Relaxed surfaces of ScSbO4 (P21/c)

Miller indices refer to the conventional cell with roughly a = 5.7 Å, b = 4.7 Å, c = 5.7 Å, beta = 111.6°. A slab's termination, or an adsorbate's site, needn't be the most stable one. Unless it was free, the lattice is the bulk crystal's, which may come from another functional.

A (11-1) slab (32 O, 8 Sb and 8 Sc atoms), relaxed in r2SCAN:
48
Lattice="6.3829 0 0 -3.1454 6.6677 0 0 0 27.5687" pbc="T T F"
O 1.707 3.144 7.4
O 4.69 3.476 7.479
Sc 0.038 3.354 8.441
O -0.145 1.214 8.604
Sb 3.172 3.347 8.611
O 0.143 5.505 8.58
O 3.117 5.406 8.655
O 3.294 1.3 8.799
Sc 1.565 0.041 8.941
Sb 4.778 0.004 8.955
O 1.718 3.347 9.977
O 4.701 3.447 10.046
O 1.449 0.086 10.909
O 1.665 6.596 10.879
O -0.11 2.022 12.019
Sc 1.566 3.38 11.97
Sb 4.765 3.376 11.998
O -0.129 4.638 12.055
Sb 6.345 0.04 12.217
O 3.266 2.127 12.154
O 3.259 4.718 12.204
Sc 3.149 0.047 12.303
O 4.849 0.015 13.44
O 1.452 0.132 13.523
O -1.544 3.309 14.045
O 1.442 3.425 14.129
Sc 3.142 3.393 15.266
O 3.025 1.313 15.414
Sb -0.054 3.4 15.352
O -0.114 5.39 15.365
O 0.018 1.418 15.549
O 3.274 5.47 15.514
Sb 1.525 0.064 15.57
Sc 4.725 0.06 15.599
O -1.541 3.354 16.66
O 1.48 3.511 16.689
O -1.555 6.661 17.523
O 4.573 0.093 17.591
Sb 1.513 3.436 18.614
Sc 4.726 3.399 18.628
O 2.997 2.14 18.77
O 0.028 4.701 18.914
Sb 3.119 0.093 18.957
O 0.053 2.226 18.965
O 3.002 4.603 18.988
Sc 6.253 0.086 19.128
O -1.544 6.632 20.089
O 4.583 0.296 20.169

A (10-1) slab (24 O, 6 Sb and 6 Sc atoms), relaxed in r2SCAN:
36
Lattice="4.7298 0 0 0 6.3829 0 0 0 28.4672" pbc="T T F"
O 2.955 3.296 7.33
O 3.221 6.262 7.439
Sc 2.545 1.564 8.288
Sb 2.453 4.789 8.394
O 1.348 6.239 9.135
O 1.319 3.269 9.214
O 3.882 1.702 9.786
O 3.703 4.699 9.899
Sc 0.047 0.001 10.71
Sb 0.042 3.193 10.71
O 1.032 1.68 11.59
O 0.892 4.699 11.618
O 3.239 0.127 12.142
O 3.409 3.118 12.177
Sb 2.399 1.618 13.06
Sc 2.406 4.811 13.053
O 1.399 0.112 13.944
O 1.547 3.116 13.964
O 3.763 1.553 14.523
O 3.912 4.932 14.504
Sb 0.034 0.046 15.407
Sc 0.041 3.237 15.414
O 0.874 1.538 16.326
O 1.044 4.929 16.29
O 3.257 3.348 16.849
O 3.397 6.367 16.878
Sc 2.412 1.663 17.757
Sb 2.407 4.855 17.757
O 1.338 3.348 18.568
O 1.517 6.345 18.681
O 3.713 1.809 19.332
O 3.684 4.779 19.253
Sb 0.088 3.259 20.073
Sc 0.18 0.1 20.179
O 0.856 1.786 21.028
O 0.59 4.751 21.137

A (010) slab (24 O, 6 Sb and 6 Sc atoms), relaxed in r2SCAN:
36
Lattice="5.6552 0 0 -2.105 5.3045 0 0 0 28.727" pbc="T T F"
O 0.422 3.491 7.422
O 4.312 1.06 7.471
Sc 0.837 5.184 8.399
Sb -0.944 2.634 8.455
O -1.096 4.434 9.229
O 2.971 1.958 9.362
O 0.193 1.876 9.854
O 1.818 4.425 9.993
Sb 1.811 2.632 10.802
Sc -2.069 5.278 10.833
O 1.734 0.88 11.657
O 3.386 3.389 11.802
O 0.56 3.385 12.184
O 4.556 0.882 12.343
Sb -1.021 2.634 13.182
Sc 0.751 5.285 13.176
O -0.955 4.388 14.02
O 3.049 1.881 14.171
O 0.222 1.881 14.556
O 1.873 4.388 14.707
Sb 1.806 2.634 15.545
Sc -2.076 5.285 15.551
O 1.728 0.882 16.384
O 3.388 3.385 16.543
O 0.558 3.389 16.925
O 4.562 0.88 17.07
Sb -1.016 2.632 17.925
Sc 0.759 5.278 17.894
O -1.01 4.425 18.734
O 3.021 1.876 18.873
O 0.143 1.958 19.365
O 1.731 4.434 19.498
Sb 1.883 2.634 20.272
Sc -1.991 5.184 20.328
O 1.484 1.06 21.256
O 3.249 3.491 21.305
